Relaxed structures from a DFT study of the Ge vacancy at the 90° Shockley partial in Ge (Fd-3m)

They can include metastable forms and reference structures, such as a clean host or a free molecule. Learned potentials proposed many of the starting structures, and made any amorphous part.

The defect in the dipole's cell (Ge575, charge -2), relaxed in r2SCAN:
575
Lattice="19.6782 -19.7375 0.0104 21.9969 19.7375 -0.0297 0 0 16.0607" pbc="T T T"
Ge 22.772 -16.017 0.006
Ge 22.689 -13.558 0.005
Ge 18.032 -12.749 0.004
Ge 24.969 -12.69 0.006
Ge 11.002 -10.307 0.007
Ge 18.016 -10.279 0.005
Ge 24.951 -10.247 0.006
Ge 20.342 -9.453 0.006
Ge 20.386 -6.989 0.01
Ge 27.284 -6.987 0.005
Ge 15.736 -6.163 0.001
Ge 22.714 -6.16 0.008
Ge 29.589 -6.195 0.028
Ge 8.611 -6.143 0.002
Ge 15.845 -3.691 0.005
Ge 22.837 -3.699 0.012
Ge 3.816 -2.874 0.009
Ge 18.222 -2.882 0.008
Ge 25.175 -2.871 0.004
Ge 18.544 -0.429 0.015
Ge 1.101 0.414 0.011
Ge 20.885 0.414 -0.001
Ge 28.18 2.827 -0.001
Ge 21.166 2.868 0.008
Ge 14.36 3.018 0.018
Ge 30.591 3.566 0.02
Ge 23.515 3.698 0.007
Ge 16.666 3.76 0.007
Ge 30.636 6.075 0.006
Ge 16.722 6.197 0.006
Ge 23.615 6.161 0.002
Ge 32.983 6.919 -0.023
Ge 19.028 7.004 0
Ge 25.957 6.972 0.003
Ge 25.983 9.442 -0.005
Ge 19.044 9.453 -0.004
Ge 14.454 10.266 0.011
Ge 21.347 10.282 -0.011
Ge 28.317 10.258 -0.002
Ge 14.415 12.702 0.025
Ge 21.306 12.74 -0.021
Ge 28.288 12.738 -0.014
Ge 23.611 13.565 -0.021
Ge 23.51 16.026 -0.028
Ge 29.645 -3.754 0.058
Ge 31.949 -2.999 0.129
Ge 3.474 -0.411 0.069
Ge 7.945 0.452 0.068
Ge 13.932 0.64 0.278
Ge 32.399 -0.64 0.724
Ge 11.609 0.649 1.305
Ge 34.732 -0.626 1.716
Ge 11.043 3.001 1.841
Ge 12.199 -6.084 1.939
Ge 12.237 -3.578 1.873
Ge 39.281 0.404 1.921
Ge 8.714 7.07 1.938
Ge 17.012 -16.863 1.995
Ge 19.313 -16.024 2.007
Ge 19.22 -13.564 2.008
Ge 26.121 -13.524 1.997
Ge 14.49 -12.804 2.008
Ge 21.525 -12.735 2.01
Ge 14.498 -10.305 2.004
Ge 21.501 -10.276 2.011
Ge 28.379 -10.245 1.985
Ge 16.838 -9.468 2.015
Ge 30.694 -9.495 2.006
Ge 9.836 -9.44 2.017
Ge 23.805 -9.438 2.014
Ge 30.69 -7.078 2.018
Ge 16.881 -6.986 2.021
Ge 23.842 -6.985 2.018
Ge 9.844 -6.928 2.005
Ge 19.229 -6.171 2.02
Ge 26.152 -6.165 2.013
Ge 5.026 -3.684 2.021
Ge 19.346 -3.703 2.027
Ge 26.25 -3.711 2.025
Ge 35.213 -3.012 1.993
Ge 21.7 -2.875 2.019
Ge 7.351 -2.824 2.036
Ge 14.686 -2.818 1.99
Ge 21.977 -0.418 2.016
Ge 28.774 -0.439 2.037
Ge 17.508 0.417 2.047
Ge 24.343 0.412 1.986
Ge 4.255 2.889 2.006
Ge 17.728 2.874 2.018
Ge 24.655 2.866 2.018
Ge 34.145 3.515 1.983
Ge 20.051 3.7 2.018
Ge 27.041 3.66 2.025
Ge 6.502 3.77 1.976
Ge 13.273 3.898 1.999
Ge 34.145 6.04 1.982
Ge 27.122 6.137 2.012
Ge 20.149 6.158 2.008
Ge 13.298 6.304 2.01
Ge 29.487 6.92 2.032
Ge 15.609 7.034 2.011
Ge 22.469 6.992 2.008
Ge 29.503 9.426 2.007
Ge 15.607 9.462 2.013
Ge 22.498 9.455 1.999
Ge 17.9 10.28 2.002
Ge 24.82 10.28 1.999
Ge 17.854 12.725 1.99
Ge 24.791 12.748 1.99
Ge 20.14 13.56 1.985
Ge 27.111 13.586 1.991
Ge 20.028 16.013 1.966
Ge 22.309 16.85 1.971
Ge 21.956 19.309 1.961
Ge 32.978 -6.288 2.092
Ge 32.961 -3.868 2.144
Ge 28.56 -2.908 2.06
Ge 15.189 -0.387 2.088
Ge 4.654 0.436 2.075
Ge 31.682 2.75 2.104
Ge 7.072 -0.353 2.19
Ge 31.065 0.346 2.476
Ge 11.748 -0.355 3.612
Ge 35.743 0.349 3.801
Ge 11.135 -2.763 3.909
Ge 38.153 -0.438 3.914
Ge 9.883 3.855 3.861
Ge 9.87 6.278 3.922
Ge 20.495 -16.851 4.014
Ge 22.776 -16.011 4.021
Ge 15.718 -13.588 4.01
Ge 22.683 -13.56 4.018
Ge 18.039 -12.753 4.016
Ge 24.971 -12.727 4.015
Ge 11.004 -10.305 4.02
Ge 18.021 -10.285 4.018
Ge 24.939 -10.282 4.017
Ge 20.343 -9.461 4.019
Ge 27.233 -9.462 4.001
Ge 13.333 -9.431 4.003
Ge 20.384 -6.998 4.023
Ge 27.241 -7.035 4.019
Ge 13.355 -6.925 3.982
Ge 29.551 -6.302 4.02
Ge 22.704 -6.165 4.026
Ge 8.682 -6.052 4.024
Ge 15.72 -6.132 4.027
Ge 29.574 -3.895 4.045
Ge 36.326 -3.768 4.025
Ge 22.816 -3.707 4.029
Ge 15.8 -3.65 4.037
Ge 8.668 -3.53 4.017
Ge 3.788 -2.884 4.015
Ge 18.199 -2.866 4.037
Ge 25.138 -2.883 4.031
Ge 3.447 -0.421 4.015
Ge 25.356 -0.424 4.033
Ge 1.109 0.421 3.977
Ge 27.666 0.38 4.024
Ge 35.47 2.82 3.963
Ge 14.297 2.908 3.984
Ge 21.171 2.87 4.029
Ge 7.616 3.018 4.011
Ge 16.614 3.704 4.02
Ge 23.517 3.7 4.028
Ge 37.792 3.68 3.972
Ge 16.702 6.156 4.015
Ge 23.622 6.168 4.015
Ge 32.992 6.921 4.003
Ge 19.011 6.978 4.013
Ge 25.965 6.987 4.017
Ge 12.16 7.07 4.017
Ge 19.036 9.431 4.003
Ge 12.154 9.487 4.025
Ge 25.999 9.466 4.005
Ge 14.47 10.236 4.035
Ge 21.338 10.27 4.005
Ge 28.337 10.306 4.004
Ge 21.299 12.729 3.993
Ge 28.333 12.801 3.993
Ge 16.716 13.524 4.011
Ge 23.601 13.556 3.993
Ge 23.491 16.015 3.98
Ge 18.891 16.848 3.982
Ge 18.516 -0.413 4.1
Ge 14.046 0.446 4.069
Ge 20.888 0.414 4.062
Ge 28.163 2.816 4.063
Ge 30.607 3.577 4.146
Ge 30.636 6.082 4.076
Ge 14.451 12.656 4.063
Ge 31.806 -3.006 4.169
Ge 8.04 0.628 4.296
Ge 31.226 -0.661 4.75
Ge 10.353 0.639 5.34
Ge 28.932 -0.645 5.826
Ge 34.884 -0.45 5.926
Ge 39.34 0.411 5.918
Ge 10.918 2.981 5.87
Ge 17.005 -16.862 6.016
Ge 19.308 -16.029 6.023
Ge 19.218 -13.568 6.027
Ge 26.117 -13.51 6.038
Ge 14.546 -12.745 6.019
Ge 21.522 -12.742 6.029
Ge 14.527 -10.265 6.009
Ge 21.494 -10.284 6.031
Ge 28.385 -10.257 6.004
Ge 23.797 -9.456 6.026
Ge 30.685 -9.459 6.039
Ge 9.837 -9.438 6.029
Ge 16.861 -9.448 6.024
Ge 16.898 -6.978 6.024
Ge 23.826 -7.007 6.034
Ge 9.845 -6.934 6.027
Ge 19.242 -6.167 6.031
Ge 26.131 -6.201 6.03
Ge 12.196 -6.087 6.007
Ge 26.2 -3.765 6.043
Ge 5.004 -3.704 6.017
Ge 19.359 -3.705 6.035
Ge 12.228 -3.584 5.984
Ge 28.504 -3.029 6.04
Ge 21.707 -2.873 6.041
Ge 35.165 -2.922 6.01
Ge 7.31 -2.82 6.012
Ge 4.256 2.9 6.02
Ge 17.712 2.871 6.036
Ge 24.65 2.874 6.043
Ge 13.231 3.74 6.001
Ge 20.045 3.693 6.034
Ge 34.302 3.657 6.013
Ge 6.509 3.792 6.039
Ge 34.224 6.136 6.005
Ge 13.265 6.186 6.01
Ge 20.145 6.156 6.025
Ge 27.115 6.154 6.031
Ge 8.727 7.048 5.957
Ge 15.578 6.975 6.024
Ge 22.468 6.983 6.024
Ge 29.463 6.978 6.047
Ge 15.599 9.411 6.034
Ge 22.495 9.447 6.015
Ge 29.494 9.463 6.016
Ge 17.897 10.242 6.012
Ge 24.817 10.27 6.014
Ge 17.87 12.685 6.001
Ge 24.781 12.738 6.003
Ge 20.147 13.555 6.001
Ge 27.101 13.567 6.001
Ge 20.055 16.014 5.991
Ge 22.334 16.853 5.993
Ge 22.023 19.319 5.963
Ge 30.682 -7.039 6.052
Ge 32.985 -6.274 6.071
Ge 32.952 -3.854 6.128
Ge 14.646 -2.814 6.072
Ge 6.786 -0.382 6.122
Ge 22.012 -0.422 6.063
Ge 4.474 0.431 6.055
Ge 17.346 0.425 6.114
Ge 24.349 0.419 6.073
Ge 31.977 2.796 6.134
Ge 27.024 3.681 6.057
Ge 14.912 -0.347 6.211
Ge 32.612 0.378 6.435
Ge 10.222 -0.389 7.621
Ge 10.851 -2.801 7.914
Ge 36.033 0.382 7.898
Ge 9.884 3.843 7.912
Ge 20.488 -16.855 8.037
Ge 22.772 -16.018 8.038
Ge 15.731 -13.564 8.035
Ge 22.688 -13.559 8.038
Ge 18.048 -12.736 8.037
Ge 24.968 -12.691 8.038
Ge 11.011 -10.293 8.036
Ge 18.025 -10.267 8.038
Ge 24.95 -10.248 8.038
Ge 13.348 -9.45 8.019
Ge 20.348 -9.447 8.04
Ge 27.251 -9.427 8.013
Ge 13.385 -6.962 7.997
Ge 20.389 -6.983 8.045
Ge 27.282 -6.988 8.036
Ge 15.742 -6.155 8.035
Ge 22.715 -6.157 8.045
Ge 8.611 -6.142 8.032
Ge 36.326 -3.802 7.987
Ge 8.524 -3.665 8.022
Ge 15.851 -3.686 8.04
Ge 3.818 -2.874 8.043
Ge 18.23 -2.877 8.047
Ge 25.595 -0.426 8.008
Ge 38.331 -0.435 7.959
Ge 28.04 0.328 7.97
Ge 28.249 2.807 8.011
Ge 35.514 2.824 8.027
Ge 7.665 2.92 8.022
Ge 21.169 2.868 8.047
Ge 37.814 3.705 8.01
Ge 16.663 3.76 8.04
Ge 30.652 6.09 8.023
Ge 16.721 6.197 8.039
Ge 23.615 6.159 8.038
Ge 9.862 6.266 7.967
Ge 32.998 6.94 8.01
Ge 12.161 7.042 8.011
Ge 19.027 7.004 8.032
Ge 25.956 6.972 8.04
Ge 25.982 9.444 8.027
Ge 12.157 9.464 8.021
Ge 19.045 9.452 8.028
Ge 14.466 10.237 8.036
Ge 21.348 10.283 8.022
Ge 28.314 10.267 8.029
Ge 21.308 12.741 8.014
Ge 28.285 12.744 8.016
Ge 16.722 13.501 7.995
Ge 23.612 13.568 8.013
Ge 23.511 16.029 8.009
Ge 18.891 16.834 7.992
Ge 29.588 -6.184 8.058
Ge 22.835 -3.694 8.052
Ge 29.641 -3.74 8.082
Ge 25.169 -2.868 8.054
Ge 3.471 -0.411 8.107
Ge 18.558 -0.426 8.063
Ge 1.098 0.414 8.055
Ge 20.906 0.412 8.062
Ge 7.937 0.451 8.097
Ge 14.358 3.017 8.05
Ge 30.654 3.594 8.093
Ge 23.516 3.695 8.053
Ge 14.443 12.661 8.059
Ge 31.96 -2.994 8.179
Ge 13.93 0.639 8.31
Ge 32.435 -0.623 8.698
Ge 11.604 0.648 9.335
Ge 34.765 -0.659 9.686
Ge 12.237 -3.577 9.905
Ge 11.04 3.001 9.871
Ge 17.021 -16.86 10.043
Ge 19.318 -16.021 10.047
Ge 19.223 -13.561 10.044
Ge 26.121 -13.523 10.03
Ge 14.502 -12.784 10.038
Ge 21.528 -12.732 10.044
Ge 14.511 -10.29 10.034
Ge 21.506 -10.274 10.044
Ge 28.38 -10.241 10.018
Ge 16.847 -9.455 10.048
Ge 30.689 -9.479 10.039
Ge 9.839 -9.437 10.047
Ge 23.809 -9.434 10.048
Ge 9.845 -6.926 10.036
Ge 26.161 -6.159 10.047
Ge 12.201 -6.083 9.97
Ge 35.199 -3.048 9.997
Ge 14.687 -2.817 10.022
Ge 24.461 0.397 10.047
Ge 39.309 0.408 10.019
Ge 4.255 2.889 10.04
Ge 24.691 2.859 10.046
Ge 34.142 3.545 10.007
Ge 27.081 3.634 10.041
Ge 6.501 3.772 10.009
Ge 13.27 3.898 10.03
Ge 27.139 6.12 10.033
Ge 34.169 6.057 10.007
Ge 20.148 6.161 10.041
Ge 13.297 6.304 10.043
Ge 29.497 6.928 10.048
Ge 15.608 7.034 10.046
Ge 22.469 6.993 10.04
Ge 8.712 7.074 9.97
Ge 29.506 9.43 10.032
Ge 22.498 9.456 10.033
Ge 17.9 10.28 10.034
Ge 24.82 10.281 10.031
Ge 17.855 12.723 10.027
Ge 24.79 12.749 10.024
Ge 20.141 13.558 10.022
Ge 27.111 13.583 10.026
Ge 20.034 16.011 10.01
Ge 22.314 16.849 10.014
Ge 21.975 19.31 10.031
Ge 30.692 -7.059 10.053
Ge 16.892 -6.976 10.055
Ge 23.852 -6.982 10.051
Ge 32.991 -6.301 10.089
Ge 19.24 -6.162 10.056
Ge 5.026 -3.685 10.057
Ge 19.361 -3.695 10.066
Ge 26.278 -3.709 10.056
Ge 21.719 -2.868 10.065
Ge 28.584 -2.9 10.106
Ge 7.35 -2.825 10.069
Ge 29.042 -0.475 10.07
Ge 15.186 -0.385 10.121
Ge 22.053 -0.418 10.066
Ge 4.652 0.436 10.112
Ge 17.504 0.421 10.081
Ge 31.765 2.608 10.08
Ge 17.726 2.878 10.053
Ge 20.049 3.703 10.052
Ge 15.608 9.461 10.053
Ge 32.942 -3.899 10.206
Ge 7.071 -0.354 10.223
Ge 31.382 0.12 10.78
Ge 11.743 -0.356 11.641
Ge 35.607 0.306 11.84
Ge 11.132 -2.764 11.939
Ge 9.883 3.856 11.892
Ge 15.707 -13.6 12.04
Ge 18.031 -12.758 12.05
Ge 24.979 -12.713 12.047
Ge 11.008 -10.306 12.049
Ge 18.021 -10.288 12.05
Ge 24.957 -10.263 12.049
Ge 13.335 -9.43 12.032
Ge 27.25 -9.428 12.032
Ge 27.286 -6.99 12.048
Ge 13.356 -6.925 12.014
Ge 36.305 -3.773 12.046
Ge 8.668 -3.532 12.049
Ge 38.075 -0.448 11.966
Ge 1.121 0.424 12.033
Ge 35.436 2.794 11.984
Ge 14.295 2.909 12.014
Ge 7.617 3.018 12.042
Ge 23.531 3.696 12.046
Ge 37.766 3.663 12.007
Ge 23.628 6.164 12.042
Ge 9.87 6.279 11.952
Ge 32.993 6.922 12.02
Ge 19.009 6.983 12.046
Ge 25.974 6.977 12.034
Ge 12.158 7.074 12.047
Ge 19.033 9.435 12.038
Ge 26.003 9.458 12.032
Ge 21.336 10.27 12.038
Ge 28.342 10.295 12.035
Ge 21.297 12.728 12.029
Ge 28.335 12.792 12.028
Ge 16.702 13.523 12.042
Ge 23.6 13.554 12.028
Ge 23.49 16.012 12.02
Ge 18.871 16.848 12.015
Ge 20.5 -16.848 12.053
Ge 22.781 -16.005 12.057
Ge 22.69 -13.551 12.051
Ge 20.346 -9.458 12.052
Ge 20.397 -6.993 12.056
Ge 22.722 -6.155 12.06
Ge 29.589 -6.201 12.052
Ge 8.682 -6.055 12.055
Ge 15.72 -6.131 12.058
Ge 29.753 -3.775 12.058
Ge 22.855 -3.697 12.068
Ge 15.802 -3.649 12.069
Ge 3.788 -2.885 12.053
Ge 18.201 -2.864 12.068
Ge 25.192 -2.869 12.07
Ge 31.91 -2.62 12.061
Ge 3.454 -0.422 12.061
Ge 18.524 -0.412 12.126
Ge 25.554 -0.425 12.098
Ge 14.039 0.446 12.099
Ge 20.903 0.413 12.08
Ge 27.956 0.353 12.092
Ge 28.227 2.817 12.078
Ge 21.18 2.87 12.054
Ge 30.646 3.569 12.075
Ge 16.61 3.709 12.053
Ge 30.65 6.07 12.075
Ge 16.698 6.162 12.051
Ge 12.151 9.493 12.053
Ge 14.464 10.25 12.069
Ge 14.431 12.67 12.093
Ge 8.043 0.628 12.326
Ge 10.355 0.64 13.371
Ge 34.515 -0.531 13.889
Ge 39.294 0.4 13.947
Ge 10.919 2.982 13.9
Ge 16.992 -16.87 14.044
Ge 14.512 -12.781 14.046
Ge 14.51 -10.29 14.037
Ge 28.386 -10.252 14.032
Ge 12.194 -6.091 14.037
Ge 32.863 -3.792 14.037
Ge 5.008 -3.708 14.049
Ge 12.225 -3.587 14.015
Ge 35.112 -2.944 14.025
Ge 7.311 -2.821 14.044
Ge 34.221 3.578 14.028
Ge 13.231 3.742 14.031
Ge 34.179 6.081 14.027
Ge 13.265 6.188 14.038
Ge 22.471 6.982 14.049
Ge 8.728 7.052 13.987
Ge 22.497 9.446 14.043
Ge 29.499 9.442 14.049
Ge 17.89 10.249 14.046
Ge 24.82 10.265 14.041
Ge 17.855 12.691 14.034
Ge 24.784 12.733 14.032
Ge 20.135 13.555 14.033
Ge 27.103 13.563 14.033
Ge 20.036 16.013 14.021
Ge 22.319 16.851 14.026
Ge 21.996 19.316 13.999
Ge 19.299 -16.031 14.056
Ge 19.217 -13.568 14.058
Ge 26.12 -13.507 14.068
Ge 21.524 -12.735 14.06
Ge 21.506 -10.273 14.061
Ge 16.848 -9.463 14.053
Ge 30.681 -9.451 14.065
Ge 9.837 -9.446 14.058
Ge 23.814 -9.433 14.056
Ge 16.893 -6.988 14.053
Ge 23.863 -6.976 14.064
Ge 30.678 -7.031 14.07
Ge 9.844 -6.939 14.059
Ge 19.239 -6.173 14.059
Ge 32.957 -6.221 14.093
Ge 26.179 -6.146 14.058
Ge 19.361 -3.709 14.062
Ge 26.315 -3.692 14.072
Ge 21.714 -2.874 14.064
Ge 28.659 -2.912 14.059
Ge 14.642 -2.815 14.101
Ge 29.263 -0.502 14.066
Ge 22.027 -0.422 14.073
Ge 4.488 0.434 14.089
Ge 17.338 0.426 14.133
Ge 24.374 0.416 14.058
Ge 31.858 2.706 14.104
Ge 4.262 2.902 14.052
Ge 17.713 2.871 14.063
Ge 24.66 2.872 14.062
Ge 20.046 3.695 14.057
Ge 27.034 3.679 14.053
Ge 6.513 3.796 14.07
Ge 27.117 6.15 14.053
Ge 20.146 6.158 14.053
Ge 29.474 6.95 14.061
Ge 15.573 6.987 14.06
Ge 15.59 9.427 14.07
Ge 6.795 -0.383 14.155
Ge 14.906 -0.347 14.237
Ge 31.988 0.196 14.434
Ge 10.227 -0.389 15.652
Ge 35.829 0.334 15.83
Ge 10.851 -2.802 15.945
Ge 38.199 -0.445 15.944
Ge 9.887 3.845 15.942
Ge 13.339 -9.463 16.048
Ge 27.252 -9.427 16.042
Ge 13.379 -6.971 16.027
Ge 36.287 -3.792 16.011
Ge 25.514 -0.424 16.041
Ge 27.92 0.366 15.978
Ge 35.465 2.79 16.028
Ge 37.778 3.681 16.032
Ge 9.863 6.267 15.996
Ge 12.162 7.042 16.039
Ge 12.156 9.464 16.044
Ge 16.704 13.511 16.031
Ge 18.858 16.836 16.014
Ge 20.489 -16.855 16.062
Ge 15.709 -13.586 16.059
Ge 8.526 -3.666 16.053
Ge 7.669 2.921 16.052
